Relaxed structures from a DFT study of the etch step *ReF + *F → ReF2(g) (the Re is an adatom, and takes F from the terrace) on Re(0001) with 3.8 F per nm² on its terrace

They can include metastable forms and reference structures, such as a clean host or a free molecule. Learned potentials proposed many of the starting structures, and made any amorphous part.

A slab (F5Re65), relaxed in r2SCAN+rVV10 with the first 32 atoms held:
70
Lattice="11.006 0 0 -5.503 9.5315 0 0 0 22.5" pbc="T T F"
Re 0 1.589 6
Re 2.752 1.589 6
Re 5.503 1.589 6
Re 8.255 1.589 6
Re -1.376 3.971 6
Re 1.376 3.971 6
Re 4.127 3.971 6
Re 6.879 3.971 6
Re -2.752 6.354 6
Re 0 6.354 6
Re 2.752 6.354 6
Re 5.503 6.354 6
Re -4.127 8.737 6
Re -1.376 8.737 6
Re 1.376 8.737 6
Re 4.127 8.737 6
Re 1.376 0.794 8.226
Re 4.127 0.794 8.226
Re 6.879 0.794 8.226
Re 9.63 0.794 8.226
Re 0 3.177 8.226
Re 2.752 3.177 8.226
Re 5.503 3.177 8.226
Re 8.255 3.177 8.226
Re -1.376 5.56 8.226
Re 1.376 5.56 8.226
Re 4.127 5.56 8.226
Re 6.879 5.56 8.226
Re -2.752 7.943 8.226
Re 0 7.943 8.226
Re 2.752 7.943 8.226
Re 5.503 7.943 8.226
Re 5.488 1.586 10.45
Re 2.753 1.581 10.493
Re 8.254 1.597 10.526
Re -1.4 3.958 10.54
Re 1.37 3.98 10.477
Re 6.886 3.976 10.487
Re 2.742 6.346 10.484
Re 5.519 6.351 10.49
Re -4.126 8.738 10.52
Re -1.375 8.726 10.536
Re 1.366 8.726 10.49
Re 4.133 8.743 10.52
Re 0.003 1.589 10.555
Re 4.126 3.97 10.595
Re -2.743 6.354 10.554
Re -0.01 6.362 10.553
Re 4.13 0.819 12.549
Re 6.886 0.776 12.545
Re 1.432 0.746 12.635
Re 9.576 0.761 12.632
Re -0.001 3.218 12.598
Re -1.348 5.484 12.644
Re 1.446 5.525 12.563
Re 6.818 5.531 12.565
Re 5.482 7.93 12.601
Re -2.783 8.029 12.639
Re 2.773 7.967 12.578
Re 5.566 3.128 12.687
Re 2.71 3.172 12.702
Re 4.131 5.606 12.72
Re 0.026 8.032 12.651
Re 8.252 3.175 12.79
F 0.003 1.598 14.079
F -2.745 6.361 14.065
F 0.056 6.378 14.09
Re 4.163 3.932 14.491
F 8.468 3.236 14.695
F 4.156 3.908 16.367

A slab (F5Re65), relaxed in r2SCAN+rVV10 with the first 32 atoms held:
70
Lattice="11.006 0 0 -5.503 9.5315 0 0 0 22.5" pbc="T T F"
Re 0 1.589 6
Re 2.752 1.589 6
Re 5.503 1.589 6
Re 8.255 1.589 6
Re -1.376 3.971 6
Re 1.376 3.971 6
Re 4.127 3.971 6
Re 6.879 3.971 6
Re -2.752 6.354 6
Re 0 6.354 6
Re 2.752 6.354 6
Re 5.503 6.354 6
Re -4.127 8.737 6
Re -1.376 8.737 6
Re 1.376 8.737 6
Re 4.127 8.737 6
Re 1.376 0.794 8.226
Re 4.127 0.794 8.226
Re 6.879 0.794 8.226
Re 9.63 0.794 8.226
Re 0 3.177 8.226
Re 2.752 3.177 8.226
Re 5.503 3.177 8.226
Re 8.255 3.177 8.226
Re -1.376 5.56 8.226
Re 1.376 5.56 8.226
Re 4.127 5.56 8.226
Re 6.879 5.56 8.226
Re -2.752 7.943 8.226
Re 0 7.943 8.226
Re 2.752 7.943 8.226
Re 5.503 7.943 8.226
Re -0.001 1.58 10.514
Re 2.752 1.585 10.484
Re 5.501 1.583 10.509
Re 8.257 1.588 10.534
Re -1.381 3.979 10.5
Re 1.385 3.977 10.526
Re 4.119 3.976 10.543
Re 6.882 3.976 10.504
Re -0.004 6.351 10.483
Re 2.754 6.352 10.546
Re 5.505 6.359 10.485
Re 1.375 8.741 10.513
Re -2.745 6.362 10.557
Re -4.122 8.734 10.561
Re -1.384 8.731 10.56
Re 4.133 8.737 10.556
Re 1.37 0.841 12.623
Re 4.148 0.84 12.611
Re 6.866 0.827 12.598
Re 9.626 0.865 12.64
Re -0.004 3.178 12.559
Re 5.513 3.188 12.587
Re 8.254 3.165 12.589
Re -1.344 5.515 12.623
Re 6.852 5.517 12.602
Re 0.062 7.936 12.614
Re 2.664 7.924 12.628
Re 5.507 7.899 12.635
Re 2.743 3.109 12.678
Re 1.334 5.593 12.664
Re 4.185 5.571 12.678
Re -2.772 7.946 12.726
F -1.312 8.727 14.131
F 4.058 8.742 14.083
F -2.743 6.283 14.156
F -4.15 8.798 14.201
Re 2.759 4.753 14.488
F 2.841 4.738 16.358

A slab (F5Re65), relaxed in r2SCAN+rVV10 with the first 32 atoms held:
70
Lattice="11.006 0 0 -5.503 9.5315 0 0 0 22.5" pbc="T T F"
Re 0 1.589 6
Re 2.752 1.589 6
Re 5.503 1.589 6
Re 8.255 1.589 6
Re -1.376 3.971 6
Re 1.376 3.971 6
Re 4.127 3.971 6
Re 6.879 3.971 6
Re -2.752 6.354 6
Re 0 6.354 6
Re 2.752 6.354 6
Re 5.503 6.354 6
Re -4.127 8.737 6
Re -1.376 8.737 6
Re 1.376 8.737 6
Re 4.127 8.737 6
Re 1.376 0.794 8.226
Re 4.127 0.794 8.226
Re 6.879 0.794 8.226
Re 9.63 0.794 8.226
Re 0 3.177 8.226
Re 2.752 3.177 8.226
Re 5.503 3.177 8.226
Re 8.255 3.177 8.226
Re -1.376 5.56 8.226
Re 1.376 5.56 8.226
Re 4.127 5.56 8.226
Re 6.879 5.56 8.226
Re -2.752 7.943 8.226
Re 0 7.943 8.226
Re 2.752 7.943 8.226
Re 5.503 7.943 8.226
Re 5.497 1.596 10.535
Re 8.262 1.586 10.51
Re -1.373 3.977 10.508
Re 1.375 3.972 10.47
Re 6.878 3.976 10.472
Re -2.737 6.351 10.549
Re -0.013 6.355 10.547
Re 2.75 6.36 10.503
Re 5.509 6.362 10.508
Re -4.132 8.736 10.529
Re -1.37 8.739 10.49
Re 1.375 8.729 10.508
Re -0.008 1.587 10.56
Re 2.751 1.597 10.557
Re 4.131 3.963 10.553
Re 4.126 8.746 10.571
Re 6.857 0.794 12.572
Re 0.003 3.2 12.587
Re 8.255 3.165 12.57
Re 4.123 5.546 12.585
Re 1.418 5.558 12.579
Re 6.841 5.557 12.592
Re 2.74 7.917 12.611
Re 5.514 7.904 12.624
Re -2.772 8.009 12.618
Re 0.026 8.007 12.621
Re 1.456 0.739 12.654
Re 4.115 0.751 12.691
Re 9.555 0.83 12.696
Re 2.71 3.238 12.695
Re 5.576 3.209 12.704
Re -1.363 5.476 12.686
F 0.041 1.585 14.105
F -2.747 6.379 14.099
F 0.035 6.363 14.121
F 4.088 8.722 14.162
Re 4.125 2.419 14.508
F 4.09 2.47 16.379

A slab (F3Re64), relaxed in r2SCAN+rVV10 with the first 32 atoms held:
67
Lattice="11.006 0 0 -5.503 9.5315 0 0 0 22.5" pbc="T T F"
Re 0 1.589 6
Re 2.752 1.589 6
Re 5.503 1.589 6
Re 8.255 1.589 6
Re -1.376 3.971 6
Re 1.376 3.971 6
Re 4.127 3.971 6
Re 6.879 3.971 6
Re -2.752 6.354 6
Re 0 6.354 6
Re 2.752 6.354 6
Re 5.503 6.354 6
Re -4.127 8.737 6
Re -1.376 8.737 6
Re 1.376 8.737 6
Re 4.127 8.737 6
Re 1.376 0.794 8.226
Re 4.127 0.794 8.226
Re 6.879 0.794 8.226
Re 9.63 0.794 8.226
Re 0 3.177 8.226
Re 2.752 3.177 8.226
Re 5.503 3.177 8.226
Re 8.255 3.177 8.226
Re -1.376 5.56 8.226
Re 1.376 5.56 8.226
Re 4.127 5.56 8.226
Re 6.879 5.56 8.226
Re -2.752 7.943 8.226
Re 0 7.943 8.226
Re 2.752 7.943 8.226
Re 5.503 7.943 8.226
Re -0.005 1.587 10.525
Re 2.75 1.592 10.512
Re 5.505 1.592 10.512
Re 8.26 1.586 10.525
Re -1.376 3.977 10.515
Re 1.38 3.973 10.509
Re 4.127 3.968 10.512
Re 6.874 3.973 10.509
Re 2.749 6.357 10.519
Re 5.506 6.357 10.518
Re -4.126 8.733 10.526
Re -1.376 8.736 10.524
Re 1.375 8.734 10.526
Re -2.742 6.349 10.56
Re -0.009 6.35 10.56
Re 4.127 8.738 10.568
Re 1.417 0.808 12.603
Re 4.128 0.787 12.592
Re 6.838 0.808 12.605
Re -0.003 3.152 12.586
Re 2.738 3.189 12.609
Re 5.517 3.19 12.61
Re 8.258 3.152 12.584
Re 1.43 5.542 12.602
Re 4.127 5.533 12.589
Re 6.825 5.542 12.602
Re 2.731 7.925 12.638
Re 5.524 7.924 12.638
Re -2.772 8.015 12.631
Re 0.021 8.015 12.63
Re 9.63 0.871 12.669
Re -1.376 5.482 12.681
F -2.782 6.361 14.119
F 0.031 6.362 14.119
F 4.128 8.751 14.145

A slab (F3Re64), relaxed in r2SCAN+rVV10 with the first 32 atoms held:
67
Lattice="11.006 0 0 -5.503 9.5315 0 0 0 22.5" pbc="T T F"
Re 0 1.589 6
Re 2.752 1.589 6
Re 5.503 1.589 6
Re 8.255 1.589 6
Re -1.376 3.971 6
Re 1.376 3.971 6
Re 4.127 3.971 6
Re 6.879 3.971 6
Re -2.752 6.354 6
Re 0 6.354 6
Re 2.752 6.354 6
Re 5.503 6.354 6
Re -4.127 8.737 6
Re -1.376 8.737 6
Re 1.376 8.737 6
Re 4.127 8.737 6
Re 1.376 0.794 8.226
Re 4.127 0.794 8.226
Re 6.879 0.794 8.226
Re 9.63 0.794 8.226
Re 0 3.177 8.226
Re 2.752 3.177 8.226
Re 5.503 3.177 8.226
Re 8.255 3.177 8.226
Re -1.376 5.56 8.226
Re 1.376 5.56 8.226
Re 4.127 5.56 8.226
Re 6.879 5.56 8.226
Re -2.752 7.943 8.226
Re 0 7.943 8.226
Re 2.752 7.943 8.226
Re 5.503 7.943 8.226
Re 2.752 1.589 10.526
Re 8.254 1.59 10.525
Re -1.378 3.967 10.52
Re 1.376 3.972 10.526
Re 4.127 3.971 10.526
Re 6.881 3.967 10.52
Re -2.751 6.354 10.501
Re 0.003 6.358 10.52
Re 5.5 6.358 10.52
Re -4.133 8.738 10.52
Re -1.371 8.738 10.52
Re 1.375 8.737 10.525
Re 4.128 8.737 10.525
Re 0.001 1.589 10.555
Re 5.502 1.589 10.555
Re 2.752 6.353 10.555
Re 1.434 0.766 12.631
Re 4.069 0.766 12.631
Re 6.943 0.758 12.625
Re 9.566 0.757 12.624
Re 0.005 3.242 12.631
Re 2.751 3.177 12.605
Re 5.498 3.243 12.631
Re 8.254 3.211 12.609
Re 1.322 5.523 12.631
Re 4.181 5.523 12.631
Re -1.388 5.567 12.586
Re 6.891 5.567 12.585
Re -2.752 7.929 12.585
Re -0.029 7.926 12.608
Re 5.532 7.926 12.609
Re 2.752 8.017 12.624
F -0.03 1.572 14.077
F 5.532 1.572 14.078
F 2.752 6.389 14.077

A slab (F3Re64), relaxed in r2SCAN+rVV10 with the first 32 atoms held:
67
Lattice="11.006 0 0 -5.503 9.5315 0 0 0 22.5" pbc="T T F"
Re 0 1.589 6
Re 2.752 1.589 6
Re 5.503 1.589 6
Re 8.255 1.589 6
Re -1.376 3.971 6
Re 1.376 3.971 6
Re 4.127 3.971 6
Re 6.879 3.971 6
Re -2.752 6.354 6
Re 0 6.354 6
Re 2.752 6.354 6
Re 5.503 6.354 6
Re -4.127 8.737 6
Re -1.376 8.737 6
Re 1.376 8.737 6
Re 4.127 8.737 6
Re 1.376 0.794 8.226
Re 4.127 0.794 8.226
Re 6.879 0.794 8.226
Re 9.63 0.794 8.226
Re 0 3.177 8.226
Re 2.752 3.177 8.226
Re 5.503 3.177 8.226
Re 8.255 3.177 8.226
Re -1.376 5.56 8.226
Re 1.376 5.56 8.226
Re 4.127 5.56 8.226
Re 6.879 5.56 8.226
Re -2.752 7.943 8.226
Re 0 7.943 8.226
Re 2.752 7.943 8.226
Re 5.503 7.943 8.226
Re 2.75 1.587 10.53
Re 8.253 1.587 10.524
Re -1.374 3.968 10.52
Re 1.372 3.97 10.528
Re 4.127 3.967 10.516
Re 6.876 3.973 10.516
Re -2.756 6.351 10.502
Re 0 6.361 10.516
Re 2.75 6.357 10.509
Re 5.506 6.358 10.511
Re -4.132 8.741 10.515
Re -1.371 8.739 10.525
Re 4.127 8.737 10.518
Re -0.001 1.588 10.561
Re 5.508 1.586 10.564
Re 1.37 8.74 10.562
Re 1.445 0.75 12.648
Re 4.046 0.773 12.642
Re 9.595 0.779 12.625
Re -0.012 3.235 12.648
Re 2.76 3.214 12.611
Re 5.498 3.228 12.619
Re 8.249 3.204 12.597
Re 1.382 5.535 12.599
Re -1.379 5.568 12.587
Re 4.119 5.565 12.587
Re 6.889 5.561 12.606
Re -2.755 7.939 12.57
Re -0.058 7.885 12.649
Re 2.799 7.904 12.604
Re 5.495 7.914 12.601
Re 6.954 0.828 12.664
F 0.01 1.547 14.111
F 5.483 1.571 14.111
F 1.388 8.696 14.119

A slab (F5Re65), relaxed in r2SCAN+rVV10 with the first 32 atoms held:
70
Lattice="11.006 0 0 -5.503 9.5315 0 0 0 22.5" pbc="T T F"
Re 0 1.589 6
Re 2.752 1.589 6
Re 5.503 1.589 6
Re 8.255 1.589 6
Re -1.376 3.971 6
Re 1.376 3.971 6
Re 4.127 3.971 6
Re 6.879 3.971 6
Re -2.752 6.354 6
Re 0 6.354 6
Re 2.752 6.354 6
Re 5.503 6.354 6
Re -4.127 8.737 6
Re -1.376 8.737 6
Re 1.376 8.737 6
Re 4.127 8.737 6
Re 1.376 0.794 8.226
Re 4.127 0.794 8.226
Re 6.879 0.794 8.226
Re 9.63 0.794 8.226
Re 0 3.177 8.226
Re 2.752 3.177 8.226
Re 5.503 3.177 8.226
Re 8.255 3.177 8.226
Re -1.376 5.56 8.226
Re 1.376 5.56 8.226
Re 4.127 5.56 8.226
Re 6.879 5.56 8.226
Re -2.752 7.943 8.226
Re 0 7.943 8.226
Re 2.752 7.943 8.226
Re 5.503 7.943 8.226
Re 2.751 1.593 10.503
Re 5.508 1.591 10.481
Re 8.26 1.585 10.527
Re -1.373 3.97 10.51
Re 1.379 3.969 10.503
Re 6.874 3.98 10.51
Re 5.508 6.346 10.51
Re -2.752 6.354 10.54
Re -0.005 6.358 10.517
Re 2.756 6.357 10.481
Re -4.127 8.74 10.51
Re -1.375 8.731 10.517
Re 1.368 8.733 10.536
Re 4.127 8.744 10.527
Re 0.001 1.589 10.557
Re 4.119 3.967 10.603
Re 1.436 0.741 12.621
Re 4.125 0.806 12.552
Re 6.891 0.837 12.629
Re 9.62 0.788 12.634
Re 2.734 3.167 12.637
Re 8.241 3.154 12.578
Re -0.016 3.256 12.621
Re -1.318 5.518 12.618
Re 6.824 5.528 12.599
Re 1.385 5.552 12.552
Re -0.012 7.936 12.629
Re 2.794 7.932 12.629
Re 5.476 7.943 12.578
Re -2.759 8.014 12.618
Re 5.55 3.128 12.768
Re 4.108 5.625 12.768
F 0.053 1.619 14.099
F -2.725 6.37 14.068
F 1.38 8.74 14.146
Re 4.546 4.213 14.64
F 2.909 3.268 14.988
F 5.801 4.938 15.81

A slab (F5Re65), relaxed in r2SCAN+rVV10 with the first 32 atoms held:
70
Lattice="11.006 0 0 -5.503 9.5315 0 0 0 22.5" pbc="T T F"
Re 0 1.589 6
Re 2.752 1.589 6
Re 5.503 1.589 6
Re 8.255 1.589 6
Re -1.376 3.971 6
Re 1.376 3.971 6
Re 4.127 3.971 6
Re 6.879 3.971 6
Re -2.752 6.354 6
Re 0 6.354 6
Re 2.752 6.354 6
Re 5.503 6.354 6
Re -4.127 8.737 6
Re -1.376 8.737 6
Re 1.376 8.737 6
Re 4.127 8.737 6
Re 1.376 0.794 8.226
Re 4.127 0.794 8.226
Re 6.879 0.794 8.226
Re 9.63 0.794 8.226
Re 0 3.177 8.226
Re 2.752 3.177 8.226
Re 5.503 3.177 8.226
Re 8.255 3.177 8.226
Re -1.376 5.56 8.226
Re 1.376 5.56 8.226
Re 4.127 5.56 8.226
Re 6.879 5.56 8.226
Re -2.752 7.943 8.226
Re 0 7.943 8.226
Re 2.752 7.943 8.226
Re 5.503 7.943 8.226
Re 2.751 1.593 10.498
Re 5.511 1.587 10.471
Re -1.374 3.969 10.522
Re 1.378 3.972 10.508
Re 6.877 3.97 10.514
Re 5.501 6.348 10.505
Re -2.753 6.353 10.511
Re -0.007 6.359 10.548
Re 2.748 6.355 10.483
Re -4.121 8.738 10.501
Re -1.375 8.727 10.515
Re 1.372 8.736 10.504
Re 4.13 8.747 10.524
Re -0.002 1.587 10.565
Re 8.267 1.586 10.562
Re 4.131 3.969 10.609
Re 4.134 0.792 12.545
Re 1.434 0.772 12.608
Re 6.847 0.762 12.603
Re 0.02 3.211 12.612
Re 2.737 3.166 12.629
Re 8.26 3.25 12.625
Re -1.45 5.514 12.625
Re 6.872 5.546 12.584
Re 1.413 5.552 12.578
Re 5.51 7.925 12.577
Re -2.791 7.954 12.591
Re 0.012 8.028 12.642
Re 2.777 7.954 12.587
Re 9.641 0.726 12.694
Re 5.528 3.113 12.756
Re 4.09 5.629 12.769
F 0.056 1.591 14.144
F 8.233 1.612 14.116
F -0.035 6.376 14.071
Re 4.584 4.231 14.631
F 2.959 3.299 15.023
F 5.858 4.946 15.786

A slab (F5Re65), relaxed in r2SCAN+rVV10 with the first 32 atoms held:
70
Lattice="11.006 0 0 -5.503 9.5315 0 0 0 22.5" pbc="T T F"
Re 0 1.589 6
Re 2.752 1.589 6
Re 5.503 1.589 6
Re 8.255 1.589 6
Re -1.376 3.971 6
Re 1.376 3.971 6
Re 4.127 3.971 6
Re 6.879 3.971 6
Re -2.752 6.354 6
Re 0 6.354 6
Re 2.752 6.354 6
Re 5.503 6.354 6
Re -4.127 8.737 6
Re -1.376 8.737 6
Re 1.376 8.737 6
Re 4.127 8.737 6
Re 1.376 0.794 8.226
Re 4.127 0.794 8.226
Re 6.879 0.794 8.226
Re 9.63 0.794 8.226
Re 0 3.177 8.226
Re 2.752 3.177 8.226
Re 5.503 3.177 8.226
Re 8.255 3.177 8.226
Re -1.376 5.56 8.226
Re 1.376 5.56 8.226
Re 4.127 5.56 8.226
Re 6.879 5.56 8.226
Re -2.752 7.943 8.226
Re 0 7.943 8.226
Re 2.752 7.943 8.226
Re 5.503 7.943 8.226
Re 2.759 1.582 10.515
Re 5.493 1.587 10.506
Re 8.261 1.585 10.526
Re -1.372 3.976 10.541
Re 1.367 3.964 10.482
Re 6.881 3.969 10.484
Re 2.754 6.35 10.506
Re -2.747 6.352 10.507
Re -0.007 6.355 10.51
Re 5.5 6.355 10.513
Re -4.136 8.739 10.509
Re -1.373 8.739 10.498
Re 1.378 8.73 10.493
Re -0.008 1.585 10.568
Re 4.129 3.973 10.608
Re 4.128 8.74 10.566
Re 1.417 0.762 12.605
Re 4.113 0.782 12.603
Re 6.871 0.79 12.561
Re 0.051 3.195 12.65
Re 8.216 3.155 12.618
Re -1.382 5.611 12.633
Re 1.389 5.562 12.559
Re 4.118 5.57 12.645
Re 6.867 5.573 12.57
Re -2.752 7.946 12.566
Re 0.011 7.945 12.58
Re 2.7 7.918 12.605
Re 5.563 7.901 12.633
Re 9.564 0.797 12.689
Re 2.692 3.172 12.751
Re 5.587 3.152 12.757
F 0.001 1.565 14.146
F -1.383 3.997 14.133
F 4.12 8.676 14.138
Re 4.133 3.438 14.627
F 4.124 5.313 15.018
F 4.12 1.955 15.755
